Relaxed crystal structures

FeScGaAlN4 (I4/mmm), relaxed in r2SCAN:
{"group": "I4/mmm", "cell": {"a": 4.283, "c": 17.009}, "sites": [["Fe", "4c", 0, 0.5, 0], ["Sc", "4d", 0, 0.5, 0.25], ["Ga", "4e", 0, 0, 0.1205], ["Al", "4e", 0, 0, 0.3804], ["N", "2a", 0, 0, 0], ["N", "2b", 0, 0, 0.5], ["N", "4e", 0, 0, 0.2587], ["N", "8g", 0, 0.5, 0.1203]]}

FeScGaAlN4 (Pc), relaxed in r2SCAN:
{"group": "Pn", "cell": {"a": 6.602, "b": 5.611, "c": 5.117, "beta": 90.04}, "sites": [["Sc", "2a", 0.125, 0.8347, 0], ["Fe", "2a", 0.3763, 0.3331, 0.0076], ["Al", "2a", 0.6258, 0.8212, 0.0122], ["Ga", "2a", 0.8742, 0.3338, 0.0114], ["N", "2a", 0.1282, 0.8493, 0.4189], ["N", "2a", 0.3577, 0.3384, 0.3912], ["N", "2a", 0.6233, 0.81, 0.381], ["N", "2a", 0.8927, 0.3351, 0.392]]}

FeScGaAlN4 (P3m1), relaxed in r2SCAN:
{"group": "P3m1", "cell": {"a": 3.16, "c": 20.686}, "sites": [["N", "1a", 0, 0, 0], ["Sc", "1b", "1/3", "2/3", 0.076], ["N", "1c", "2/3", "1/3", 0.1274], ["Sc", "1a", 0, 0, 0.2035], ["N", "1b", "1/3", "2/3", 0.2503], ["Fe", "1b", "1/3", "2/3", 0.3398], ["N", "1c", "2/3", "1/3", 0.3738], ["Al", "1c", "2/3", "1/3", 0.4653], ["N", "1a", 0, 0, 0.4942], ["Al", "1a", 0, 0, 0.5852], ["N", "1c", "2/3", "1/3", 0.6137], ["Ga", "1c", "2/3", "1/3", 0.708], ["N", "1a", 0, 0, 0.7399], ["Ga", "1a", 0, 0, 0.8341], ["N", "1c", "2/3", "1/3", 0.8658], ["Fe", "1c", "2/3", "1/3", 0.9605]]}

FeScGaAlN4 (Cm), relaxed in r2SCAN:
{"group": "Cm", "cell": {"a": 5.467, "b": 3.154, "c": 102.401, "beta": 90.2}, "sites": [["Fe", "2a", 0, 0, 0], ["Fe", "2a", 0.0002, 0, 0.3539], ["Fe", "2a", 0.0163, 0, 0.9253], ["Fe", "2a", 0.3311, 0, 0.3788], ["Fe", "2a", 0.3361, 0, 0.304], ["Fe", "2a", 0.3465, 0, 0.9503], ["Fe", "2a", 0.6684, 0, 0.3289], ["Fe", "2a", 0.6751, 0, 0.9753], ["Fe", "2a", 0.684, 0, 0.9003], ["Fe", "2a", 0.9789, 0, 0.2795], ["Sc", "2a", 0.3071, 0, 0.028], ["Sc", "2a", 0.3135, 0, 0.1045], ["Sc", "2a", 0.3183, 0, 0.257], ["Sc", "2a", 0.3187, 0, 0.1808], ["Sc", "2a", 0.645, 0, 0.079], ["Sc", "2a", 0.6503, 0, 0.1554], ["Sc", "2a", 0.654, 0, 0.2317], ["Sc", "2a", 0.9764, 0, 0.0536], ["Sc", "2a", 0.9819, 0, 0.1299], ["Sc", "2a", 0.9868, 0, 0.2062], ["Ga", "2a", 0.3318, 0, 0.4298], ["Ga", "2a", 0.335, 0, 0.4806], ["Ga", "2a", 0.3382, 0, 0.5313], ["Ga", "2a", 0.3414, 0, 0.5821], ["Ga", "2a", 0.3445, 0, 0.633], ["Ga", "2a", 0.6635, 0, 0.4044], ["Ga", "2a", 0.6667, 0, 0.4552], ["Ga", "2a", 0.6699, 0, 0.5059], ["Ga", "2a", 0.6731, 0, 0.5567], ["Ga", "2a", 0.6763, 0, 0.6075], ["Al", "2a", 0.3476, 0, 0.6819], ["Al", "2a", 0.3506, 0, 0.7302], ["Al", "2a", 0.3535, 0, 0.7786], ["Al", "2a", 0.3565, 0, 0.8269], ["Al", "2a", 0.3593, 0, 0.8752], ["Al", "2a", 0.6794, 0, 0.6577], ["Al", "2a", 0.6824, 0, 0.7061], ["Al", "2a", 0.6853, 0, 0.7544], ["Al", "2a", 0.6883, 0, 0.8027], ["Al", "2a", 0.6913, 0, 0.8511], ["N", "2a", 0.0031, 0, 0.298], ["N", "2a", 0.0134, 0, 0.9441], ["N", "2a", 0.3109, 0, 0.0667], ["N", "2a", 0.3161, 0, 0.143], ["N", "2a", 0.3213, 0, 0.2194], ["N", "2a", 0.3298, 0, 0.3981], ["N", "2a", 0.333, 0, 0.4489], ["N", "2a", 0.3351, 0, 0.3228], ["N", "2a", 0.3363, 0, 0.4997], ["N", "2a", 0.3395, 0, 0.5505], ["N", "2a", 0.3423, 0, 0.969], ["N", "2a", 0.3426, 0, 0.6013], ["N", "2a", 0.3458, 0, 0.6522], ["N", "2a", 0.3487, 0, 0.7004], ["N", "2a", 0.3517, 0, 0.7487], ["N", "2a", 0.3547, 0, 0.7971], ["N", "2a", 0.3577, 0, 0.8454], ["N", "2a", 0.3599, 0, 0.8938], ["N", "2a", 0.6427, 0, 0.0414], ["N", "2a", 0.6477, 0, 0.1176], ["N", "2a", 0.6529, 0, 0.1939], ["N", "2a", 0.6625, 0, 0.2704], ["N", "2a", 0.6646, 0, 0.4235], ["N", "2a", 0.6669, 0, 0.3477], ["N", "2a", 0.6669, 0, 0.9939], ["N", "2a", 0.6678, 0, 0.4743], ["N", "2a", 0.6711, 0, 0.5251], ["N", "2a", 0.6742, 0, 0.5759], ["N", "2a", 0.6774, 0, 0.6267], ["N", "2a", 0.6805, 0, 0.6762], ["N", "2a", 0.6834, 0, 0.7246], ["N", "2a", 0.6832, 0, 0.9192], ["N", "2a", 0.6864, 0, 0.7729], ["N", "2a", 0.6894, 0, 0.8212], ["N", "2a", 0.6923, 0, 0.8696], ["N", "2a", 0.9741, 0, 0.0171], ["N", "2a", 0.9793, 0, 0.0922], ["N", "2a", 0.9845, 0, 0.1685], ["N", "2a", 0.9901, 0, 0.2449], ["N", "2a", 0.9995, 0, 0.3727]]}

FeScGaAlN4 (P-3m1), relaxed in r2SCAN:
{"group": "P-3m1", "cell": {"a": 3.16, "c": 41.064}, "sites": [["N", "1a", 0, 0, 0], ["Sc", "2d", "1/3", "2/3", 0.0318], ["N", "2d", "2/3", "1/3", 0.063], ["Sc", "2c", 0, 0, 0.0957], ["N", "2d", "1/3", "2/3", 0.1232], ["Fe", "2d", "1/3", "2/3", 0.166], ["N", "2d", "2/3", "1/3", 0.1826], ["Al", "2d", "2/3", "1/3", 0.2289], ["N", "2c", 0, 0, 0.2433], ["Al", "2c", 0, 0, 0.2893], ["N", "2d", "2/3", "1/3", 0.3034], ["Ga", "2d", "2/3", "1/3", 0.3511], ["N", "2c", 0, 0, 0.3669], ["Ga", "2c", 0, 0, 0.4145], ["N", "2d", "2/3", "1/3", 0.4303], ["Fe", "2d", "2/3", "1/3", 0.4779], ["N", "1b", 0, 0, 0.5]]}

FeScGaAlN4 (P21), relaxed in r2SCAN:
{"group": "P2_1", "cell": {"a": 5.593, "b": 5.127, "c": 6.592, "beta": 89.82}, "sites": [["Sc", "2a", 0.0862, 0, 0.1342], ["Fe", "2a", 0.5868, 0.0081, 0.3841], ["Al", "2a", 0.0816, 0.0092, 0.6212], ["Ga", "2a", 0.5787, 0.0076, 0.8693], ["N", "2a", 0.0828, 0.4157, 0.1401], ["N", "2a", 0.5951, 0.388, 0.3747], ["N", "2a", 0.0845, 0.3759, 0.6023], ["N", "2a", 0.5555, 0.3874, 0.8733]]}

FeGa2AlN4 (P21), relaxed in r2SCAN:
{"group": "P2_1", "cell": {"a": 5.504, "b": 5.133, "c": 6.331, "beta": 89.86}, "sites": [["Ga", "2a", 0.0812, 0, 0.1266], ["Fe", "2a", 0.5848, 0.0023, 0.3796], ["Al", "2a", 0.081, -0.001, 0.6235], ["Ga", "2a", 0.5845, 0.0008, 0.8748], ["N", "2a", 0.0803, 0.381, 0.1303], ["N", "2a", 0.5928, 0.3794, 0.3739], ["N", "2a", 0.0764, 0.368, 0.6188], ["N", "2a", 0.5837, 0.3797, 0.8753]]}
